Relaxed structures from a DFT study of P on C's site at the coherent twin boundary on (111) in SiC (F-43m)

They can include metastable forms and reference structures, such as a clean host or a free molecule. Learned potentials proposed many of the starting structures, and made any amorphous part.

A guest at one site (C167PSi168, charge +1), relaxed in r2SCAN:
336
Lattice="9.2414 -5.3355 0 0 10.671 0 0 0 35.2273" pbc="T T T"
C 4.621 -2.666 1.87
C 7.702 -2.666 1.871
C 0.001 0.001 1.871
C 3.082 0.001 1.87
C 6.162 0.002 1.87
C 1.541 2.669 1.87
C 4.622 2.669 1.871
C 7.703 2.669 1.87
C 0.001 5.336 1.87
C 3.082 5.336 1.87
C 6.163 5.337 1.87
C 1.541 8.004 1.871
Si 6.161 -3.555 2.49
Si 1.542 -0.888 2.49
Si 4.622 -0.888 2.49
Si 7.701 -0.887 2.49
Si 0.001 1.78 2.49
Si 3.082 1.78 2.49
Si 6.163 1.78 2.49
Si 1.542 4.448 2.49
Si 4.623 4.448 2.49
Si 7.702 4.447 2.49
Si 0.001 7.114 2.49
Si 3.082 7.114 2.49
C 6.16 -3.554 4.382
C 1.542 -0.889 4.384
C 4.622 -0.888 4.383
C 7.7 -0.887 4.382
C 0.001 1.78 4.384
C 3.083 1.78 4.384
C 6.165 1.781 4.382
C 1.542 4.447 4.383
C 4.625 4.449 4.382
C 7.703 4.448 4.383
C 0.002 7.112 4.382
C 3.082 7.112 4.382
Si 7.699 -4.443 4.997
Si 6.162 -1.777 5.004
Si 9.239 -1.775 4.997
Si 1.542 0.89 5
Si 4.627 0.892 4.997
Si 7.703 0.89 5.004
Si 3.086 3.561 4.997
Si 6.164 3.559 5.004
Si 1.542 6.225 5.004
Si 4.622 6.226 5.004
Si 0.001 8.889 4.997
Si 3.083 8.889 4.997
C 7.694 -4.442 6.888
C 6.162 -1.777 6.899
C 9.236 -1.772 6.888
C 1.542 0.89 6.902
C 4.631 0.893 6.888
C 7.703 0.89 6.899
C 3.089 3.564 6.888
C 6.163 3.558 6.899
C 1.542 6.225 6.899
C 4.623 6.226 6.899
C 0 8.884 6.888
C 3.084 8.884 6.888
Si 4.625 -2.669 7.525
Si 7.702 -2.666 7.522
Si 3.105 -0.012 7.489
Si 6.166 0 7.525
Si 1.542 2.694 7.489
Si 4.624 2.67 7.522
Si 7.701 2.666 7.525
Si 0.001 5.34 7.525
Si 3.083 5.34 7.525
Si 6.16 5.336 7.525
Si 9.221 5.324 7.489
Si 1.542 8.002 7.522
C 4.623 -2.669 9.426
C 7.701 -2.666 9.425
C 3.111 -0.016 9.385
C 6.165 0 9.426
C 1.542 2.702 9.384
C 4.625 2.67 9.425
C 7.702 2.667 9.426
C 0.001 5.338 9.426
C 3.083 5.338 9.426
C 6.161 5.336 9.426
C 9.214 5.319 9.385
C 1.542 8.001 9.425
Si 1.542 0.89 9.776
Si 7.692 -4.44 10.046
Si 9.233 -1.772 10.045
Si 4.633 0.896 10.046
Si 3.093 3.564 10.045
Si 0.002 8.881 10.046
Si 3.082 8.881 10.046
Si 6.159 -1.776 10.053
Si 7.703 0.89 10.05
Si 6.166 3.559 10.053
Si 1.542 6.221 10.053
Si 4.622 6.225 10.05
C 6.156 -1.775 11.946
C 9.217 -1.737 11.947
P 1.542 0.889 11.93
C 4.671 0.891 11.947
C 7.703 0.889 11.943
C 9.219 3.513 11.947
C 3.108 3.599 11.947
C 6.168 3.56 11.946
C 1.542 6.218 11.946
C 4.622 6.225 11.943
C 7.653 6.226 11.947
C 3.105 8.849 11.947
Si 4.626 -0.892 12.589
Si 7.678 -0.864 12.584
Si 9.233 1.744 12.584
Si 6.197 1.787 12.584
Si 7.699 4.444 12.589
Si 1.541 4.45 12.589
Si 4.647 4.472 12.584
Si 3.091 7.08 12.584
Si 6.127 7.122 12.584
Si 9.038 -3.439 12.666
Si 3.286 1.896 12.666
Si 1.541 9.546 12.666
C 6.155 -3.553 14.472
C 9.216 -3.543 14.512
C 4.62 -0.889 14.47
C 7.695 -0.887 14.472
C 3.107 1.793 14.512
C 6.168 1.782 14.472
C 1.541 4.444 14.47
C 4.628 4.449 14.472
C 7.703 4.446 14.47
C 0.001 7.106 14.472
C 3.08 7.106 14.472
C 1.541 9.751 14.512
Si 7.677 -2.654 15.138
Si 3.09 -0.006 15.115
Si 6.159 0.004 15.109
Si 9.239 -0.005 15.109
Si 1.541 2.677 15.115
Si 4.646 2.681 15.138
Si 7.707 2.666 15.109
Si 3.084 5.33 15.109
Si 6.163 5.34 15.109
Si 9.233 5.33 15.115
Si 1.541 7.974 15.138
Si 4.616 8.002 15.109
C 7.692 -2.664 17.006
C 3.08 -0.001 16.991
C 6.159 0.001 16.989
C 1.54 2.667 16.991
C 4.63 2.672 17.006
C 7.704 2.668 16.989
C -0.001 5.332 16.989
C 3.081 5.332 16.989
C 6.163 5.336 16.989
C 1.54 7.992 17.006
C 4.618 8.003 16.989
C 0 10.67 16.991
Si 7.7 -4.446 17.628
Si 6.154 -1.776 17.632
Si 9.239 -1.779 17.628
Si 1.54 0.888 17.625
Si 4.622 0.889 17.628
Si 7.701 0.888 17.624
Si 3.082 3.556 17.628
Si 6.168 3.56 17.632
Si 1.54 6.215 17.632
Si 4.62 6.224 17.624
Si 0 8.89 17.628
Si 3.08 8.89 17.628
C 6.157 -1.778 19.508
C 1.539 0.888 19.504
C 4.62 0.888 19.506
C 7.7 0.888 19.503
C -0.001 3.556 19.506
C 3.08 3.556 19.506
C 6.163 3.558 19.508
C 1.539 6.22 19.508
C 4.62 6.224 19.503
C 7.7 6.224 19.506
C -0.001 8.891 19.506
C 3.08 8.891 19.506
Si 4.618 -0.89 20.14
Si 7.699 -0.89 20.137
Si -0.001 1.777 20.138
Si 3.079 1.777 20.138
Si 6.161 1.778 20.137
Si 1.539 4.443 20.14
Si 4.621 4.445 20.137
Si 7.702 4.446 20.14
Si -0.001 7.112 20.137
Si 3.08 7.112 20.137
Si 6.159 7.113 20.137
Si 1.539 9.781 20.138
C 9.24 -3.558 22.017
C 4.619 -0.89 22.019
C 7.7 -0.89 22.017
C 3.079 1.777 22.017
C 6.16 1.777 22.017
C 9.24 1.777 22.017
C 1.539 4.444 22.019
C 4.62 4.445 22.017
C 7.701 4.446 22.019
C 3.079 7.113 22.017
C 6.159 7.113 22.017
C 1.539 9.781 22.017
Si 7.7 -2.669 22.647
Si 3.079 -0.001 22.649
Si 6.16 -0.001 22.648
Si 9.24 -0.001 22.648
Si 1.539 2.666 22.649
Si 4.619 2.667 22.647
Si 7.7 2.667 22.648
Si 3.079 5.334 22.648
Si 6.16 5.335 22.648
Si 9.24 5.335 22.649
Si 1.539 8.002 22.647
Si 4.619 8.002 22.648
C 7.7 -2.669 24.528
C 3.079 -0.001 24.529
C 6.16 -0.001 24.529
C 9.24 -0.001 24.529
C 1.539 2.667 24.529
C 4.619 2.667 24.528
C 7.7 2.667 24.529
C 3.079 5.335 24.529
C 6.16 5.335 24.529
C 9.24 5.335 24.529
C 1.539 8.002 24.528
C 4.619 8.002 24.529
Si 6.16 -1.779 25.162
Si 9.24 -1.779 25.162
Si 1.539 0.888 25.163
Si 4.619 0.889 25.162
Si 7.7 0.888 25.162
Si 3.079 3.556 25.162
Si 6.16 3.556 25.162
Si 9.24 3.556 25.162
Si 1.539 6.224 25.162
Si 4.619 6.224 25.162
Si 7.7 6.224 25.162
Si 3.079 8.892 25.162
C 7.7 -4.447 27.051
C 3.079 -1.779 27.051
C 6.16 -1.779 27.051
C 9.24 -1.779 27.051
C 1.539 0.889 27.051
C 4.62 0.889 27.051
C 7.7 0.889 27.051
C 3.079 3.557 27.051
C 6.16 3.557 27.051
C 9.24 3.557 27.051
C 1.539 6.224 27.051
C 4.62 6.224 27.051
Si 9.24 -5.336 27.676
Si 4.62 -2.668 27.676
Si 7.7 -2.668 27.676
Si 3.08 0 27.676
Si 6.16 0 27.676
Si 9.24 0 27.676
Si 1.539 2.668 27.676
Si 4.62 2.668 27.676
Si 7.7 2.668 27.676
Si 3.079 5.335 27.676
Si 6.16 5.335 27.676
Si 1.539 8.003 27.676
C 4.62 -2.668 29.561
C 7.701 -2.668 29.561
C -0.001 0 29.561
C 3.08 0 29.561
C 6.16 0 29.561
C 1.54 2.668 29.561
C 4.62 2.668 29.561
C 7.701 2.668 29.561
C -0.001 5.336 29.561
C 3.08 5.336 29.561
C 6.16 5.336 29.561
C 1.54 8.003 29.561
Si 6.16 -3.557 30.186
Si 1.54 -0.889 30.186
Si 4.62 -0.889 30.186
Si 7.701 -0.889 30.186
Si -0.001 1.779 30.186
Si 3.08 1.779 30.186
Si 6.16 1.779 30.186
Si 1.54 4.447 30.186
Si 4.62 4.446 30.186
Si 7.701 4.446 30.186
Si -0.001 7.114 30.186
Si 3.08 7.114 30.186
C 6.161 -3.556 32.073
C 1.54 -0.889 32.073
C 4.621 -0.889 32.073
C 7.701 -0.889 32.073
C 0 1.779 32.073
C 3.08 1.779 32.073
C 6.161 1.779 32.073
C 1.54 4.447 32.073
C 4.621 4.447 32.073
C 7.701 4.447 32.073
C 0 7.115 32.073
C 3.08 7.115 32.073
Si 7.701 -4.446 32.697
Si 3.08 -1.778 32.697
Si 6.161 -1.778 32.697
Si 1.54 0.89 32.697
Si 4.621 0.89 32.697
Si 7.701 0.89 32.696
Si 0 3.558 32.697
Si 3.081 3.558 32.697
Si 6.161 3.558 32.697
Si 1.54 6.225 32.697
Si 4.621 6.225 32.696
Si 0 8.893 32.697
C 7.702 -4.445 34.585
C 3.081 -1.777 34.585
C 6.161 -1.778 34.585
C 1.541 0.89 34.585
C 4.621 0.89 34.585
C 7.702 0.89 34.585
C 0.001 3.558 34.585
C 3.081 3.558 34.585
C 6.162 3.558 34.585
C 1.541 6.226 34.585
C 4.621 6.226 34.585
C 0.001 8.894 34.585
Si 4.621 -2.667 35.207
Si 7.702 -2.667 35.207
Si 0.001 0.001 35.207
Si 3.081 0.001 35.207
Si 6.161 0.001 35.207
Si 1.541 2.669 35.207
Si 4.621 2.669 35.207
Si 7.702 2.669 35.207
Si 0.001 5.336 35.207
Si 3.081 5.336 35.207
Si 6.162 5.337 35.207
Si 1.541 8.004 35.207

A guest at one site (C167PSi168, charge +1), relaxed in r2SCAN:
336
Lattice="9.2414 -5.3355 0 0 10.671 0 0 0 35.2273" pbc="T T T"
C 3.082 -0.033 1.828
C 1.514 2.682 1.828
C 4.649 2.682 1.828
C 7.701 -2.668 1.87
C 6.164 -0.003 1.871
C 7.704 2.668 1.87
C -0.001 5.335 1.87
C 3.082 5.337 1.871
C 6.164 5.335 1.87
C 1.542 8 1.87
C 4.622 8 1.87
C -0.001 10.669 1.871
Si 3.082 1.777 2.239
Si 6.162 -3.558 2.495
Si 9.232 -3.564 2.491
Si 4.632 -0.897 2.491
Si 7.705 -0.892 2.499
Si 6.173 1.771 2.491
Si 7.699 4.443 2.499
Si 1.541 4.457 2.491
Si 4.622 4.457 2.491
Si 0.001 7.113 2.495
Si 3.082 7.116 2.5
Si 1.531 9.774 2.491
C 6.162 -3.558 4.389
C 9.193 -3.56 4.394
C 4.648 -0.933 4.394
C 7.708 -0.894 4.394
P 3.082 1.777 4.389
C 6.212 1.776 4.394
C 7.696 4.441 4.394
C 1.518 4.488 4.394
C 4.645 4.488 4.394
C 0.001 7.113 4.389
C 3.082 7.12 4.394
C 1.515 9.738 4.394
Si 6.187 -1.806 5.03
Si 9.239 -1.778 5.036
Si 7.737 0.879 5.03
Si 9.218 3.53 5.03
Si 6.166 3.558 5.036
Si 7.667 6.215 5.03
Si 1.531 6.258 5.03
Si 4.632 6.258 5.03
Si 3.082 8.887 5.036
Si 1.334 0.768 5.113
Si 4.829 0.768 5.113
Si 3.082 3.795 5.113
C 3.081 -1.779 6.917
C 6.169 -1.783 6.918
C 7.708 0.884 6.918
C 0.001 3.556 6.917
C 6.161 3.556 6.917
C 9.235 3.553 6.918
C 1.542 6.232 6.918
C 4.621 6.232 6.918
C 7.696 6.219 6.918
C 1.515 0.873 6.958
C 4.648 0.873 6.958
C 3.081 3.586 6.958
Si 4.626 -2.665 7.561
Si 7.703 -2.674 7.561
Si 3.081 -0.011 7.565
Si 6.187 -0.015 7.589
Si 1.532 2.672 7.565
Si 4.63 2.672 7.565
Si 7.7 2.661 7.561
Si 0.006 5.336 7.561
Si 6.156 5.336 7.561
Si 9.217 5.32 7.589
Si 3.081 5.364 7.589
Si 1.537 8.006 7.561
C 4.623 -2.665 9.447
C 7.703 -2.671 9.447
C 3.081 0 9.446
C 1.541 2.667 9.447
C 4.621 2.667 9.447
C 7.7 2.665 9.447
C 0.004 5.335 9.447
C 6.158 5.335 9.447
C 1.539 8.006 9.447
C 6.17 -0.005 9.462
C 3.081 5.346 9.462
C 9.233 5.33 9.462
Si 3.081 -1.779 10.08
Si 6.164 -1.783 10.086
Si 1.538 0.888 10.081
Si 4.623 0.888 10.081
Si 7.706 0.888 10.086
Si 0 3.557 10.08
Si 3.081 3.559 10.081
Si 6.161 3.557 10.08
Si 9.238 3.553 10.086
Si 1.538 6.229 10.086
Si 4.623 6.229 10.086
Si 7.696 6.224 10.086
C 7.699 -4.445 11.962
C 3.08 -1.778 11.958
C 6.161 -1.78 11.962
C 1.54 0.89 11.958
C 4.621 0.89 11.958
C 7.703 0.89 11.962
C 0 3.557 11.958
C 3.08 3.558 11.958
C 6.16 3.557 11.958
C 9.24 3.556 11.962
C 1.539 6.227 11.962
C 4.622 6.227 11.962
Si 6.16 -3.556 12.597
Si 1.539 -0.889 12.592
Si 4.62 -0.889 12.592
Si 7.701 -0.889 12.593
Si -0.001 1.779 12.592
Si 3.08 1.779 12.591
Si 6.161 1.779 12.592
Si 1.54 4.447 12.592
Si 4.62 4.447 12.592
Si 7.7 4.446 12.593
Si 0 7.115 12.597
Si 3.08 7.115 12.593
C 6.16 -3.556 14.475
C 1.539 -0.888 14.471
C 4.62 -0.888 14.471
C 7.701 -0.888 14.472
C -0.001 1.78 14.471
C 3.08 1.78 14.471
C 6.16 1.78 14.471
C 9.24 1.78 14.475
C 1.539 4.447 14.471
C 4.62 4.447 14.471
C 7.7 4.447 14.472
C 3.08 7.116 14.472
Si 9.24 -5.334 15.102
Si 4.62 -2.666 15.104
Si 7.7 -2.667 15.104
Si 3.079 0.001 15.102
Si 6.16 0.001 15.102
Si 1.539 2.669 15.102
Si 4.62 2.669 15.102
Si 7.7 2.669 15.104
Si -0.001 5.337 15.104
Si 3.079 5.337 15.102
Si 6.16 5.337 15.104
Si 1.539 8.005 15.104
C 9.24 -5.334 16.984
C 4.619 -2.666 16.984
C 7.7 -2.666 16.984
C 3.079 0.002 16.983
C 6.16 0.002 16.984
C 9.24 0.002 16.984
C 1.539 2.67 16.983
C 4.619 2.67 16.983
C 7.699 2.67 16.984
C 3.079 5.337 16.984
C 6.159 5.337 16.984
C 1.539 8.005 16.984
Si 7.7 -4.444 17.613
Si 3.079 -1.776 17.613
Si 6.16 -1.777 17.613
Si 9.24 -1.777 17.613
Si 1.539 0.891 17.613
Si 4.619 0.891 17.613
Si 7.7 0.891 17.613
Si 3.079 3.559 17.613
Si 6.159 3.559 17.613
Si 9.24 3.559 17.613
Si 1.539 6.227 17.613
Si 4.619 6.227 17.613
C 7.7 -4.444 19.496
C 3.079 -1.776 19.496
C 6.159 -1.776 19.496
C 9.24 -1.776 19.496
C 1.539 0.891 19.495
C 4.619 0.891 19.495
C 7.7 0.891 19.496
C 3.079 3.559 19.495
C 6.159 3.559 19.496
C 9.24 3.559 19.496
C 1.539 6.227 19.496
C 4.619 6.227 19.496
Si 6.159 -3.555 20.123
Si 9.24 -3.555 20.123
Si 1.539 -0.887 20.123
Si 4.619 -0.887 20.123
Si 7.7 -0.887 20.123
Si 3.079 1.781 20.123
Si 6.159 1.781 20.123
Si 9.24 1.781 20.123
Si 1.539 4.448 20.123
Si 4.619 4.448 20.123
Si 7.699 4.448 20.123
Si 3.079 7.116 20.123
C 6.159 -3.555 22.008
C 9.24 -3.555 22.008
C 1.539 -0.887 22.008
C 4.619 -0.887 22.008
C 7.7 -0.887 22.008
C 3.079 1.781 22.007
C 6.159 1.781 22.008
C 9.24 1.781 22.008
C 1.539 4.448 22.008
C 4.619 4.448 22.008
C 7.7 4.448 22.008
C 3.079 7.116 22.008
Si 9.24 -5.333 22.633
Si 4.619 -2.666 22.633
Si 7.7 -2.666 22.633
Si 3.079 0.002 22.633
Si 6.159 0.002 22.633
Si 9.24 0.002 22.633
Si 1.539 2.67 22.633
Si 4.619 2.67 22.633
Si 7.7 2.67 22.633
Si 3.079 5.338 22.633
Si 6.159 5.338 22.633
Si 1.539 8.005 22.633
C 9.24 -5.334 24.519
C 4.619 -2.666 24.519
C 7.7 -2.666 24.519
C 3.079 0.002 24.518
C 6.16 0.002 24.519
C 9.24 0.002 24.519
C 1.539 2.67 24.518
C 4.62 2.67 24.518
C 7.7 2.67 24.519
C 3.079 5.337 24.519
C 6.16 5.337 24.519
C 1.539 8.005 24.519
Si 7.7 -4.444 25.147
Si 3.079 -1.777 25.147
Si 6.16 -1.777 25.147
Si 9.24 -1.777 25.147
Si 1.539 0.891 25.147
Si 4.619 0.891 25.147
Si 7.7 0.891 25.147
Si 3.079 3.559 25.147
Si 6.16 3.559 25.147
Si 9.24 3.559 25.147
Si 1.539 6.227 25.147
Si 4.62 6.227 25.147
C 7.701 -4.445 27.04
C 3.08 -1.777 27.04
C 6.16 -1.777 27.04
C 1.54 0.891 27.04
C 4.62 0.891 27.04
C 7.7 0.891 27.04
C -0.001 3.558 27.04
C 3.08 3.558 27.04
C 6.16 3.558 27.04
C 1.539 6.226 27.04
C 4.62 6.226 27.04
C 0 8.894 27.04
Si 4.62 -2.667 27.66
Si 7.7 -2.666 27.66
Si 0 0.001 27.659
Si 3.08 0.001 27.66
Si 6.16 0.001 27.659
Si 1.54 2.669 27.66
Si 4.62 2.669 27.66
Si 7.701 2.669 27.66
Si -0.001 5.337 27.66
Si 3.08 5.336 27.659
Si 6.161 5.337 27.66
Si 1.54 8.004 27.66
C 0.001 0.001 29.548
C 3.08 0 29.549
C 6.16 0.001 29.548
C 1.54 2.668 29.549
C 4.621 2.668 29.549
C 3.08 5.335 29.548
C 4.621 -2.668 29.55
C 7.7 -2.667 29.55
C 7.702 2.669 29.55
C -0.001 5.336 29.55
C 6.162 5.336 29.55
C 1.54 8.003 29.55
Si 6.161 -3.557 30.172
Si 1.54 -0.889 30.169
Si 4.621 -0.889 30.169
Si 7.699 -0.888 30.169
Si -0.001 1.779 30.169
Si 3.08 1.779 30.169
Si 6.161 1.779 30.169
Si 1.54 4.447 30.169
Si 4.621 4.447 30.169
Si 7.703 4.448 30.169
Si 0 7.114 30.172
Si 3.08 7.112 30.169
C 6.161 -3.557 32.066
C 4.621 -0.891 32.062
C 7.697 -0.887 32.061
C -0.001 1.779 32.062
C 3.081 1.778 32.062
C 6.163 1.779 32.062
C 1.539 4.446 32.062
C 4.623 4.446 32.062
C 7.706 4.448 32.061
C 0.001 7.114 32.066
C 3.081 7.109 32.061
C 1.541 9.78 32.062
Si 7.702 -4.446 32.684
Si 6.16 -1.779 32.684
Si 9.236 -1.775 32.675
Si 1.539 0.888 32.677
Si 4.623 0.888 32.677
Si 7.701 0.89 32.684
Si 3.081 3.558 32.677
Si 6.167 3.56 32.675
Si 1.54 6.223 32.684
Si 4.622 6.223 32.684
Si 0.002 8.892 32.684
Si 3.081 8.885 32.675
C 7.704 -4.445 34.58
C 6.159 -1.779 34.58
C 9.23 -1.772 34.565
C 1.54 0.888 34.572
C 4.623 0.888 34.572
C 7.701 0.89 34.58
C 3.081 3.558 34.572
C 6.174 3.563 34.565
C 1.54 6.222 34.58
C 4.623 6.222 34.58
C 0.003 8.892 34.58
C 3.081 8.877 34.565
Si 7.699 -2.667 35.2
Si 3.081 -0.023 35.164
Si 6.163 -0.001 35.2
Si 9.239 0.001 35.2
Si 1.522 2.678 35.164
Si 4.641 2.678 35.164
Si 7.705 2.668 35.2
Si 3.081 5.336 35.2
Si 6.165 5.337 35.2
Si 1.541 7.999 35.2
Si 4.622 7.999 35.2
Si 0 10.67 35.2
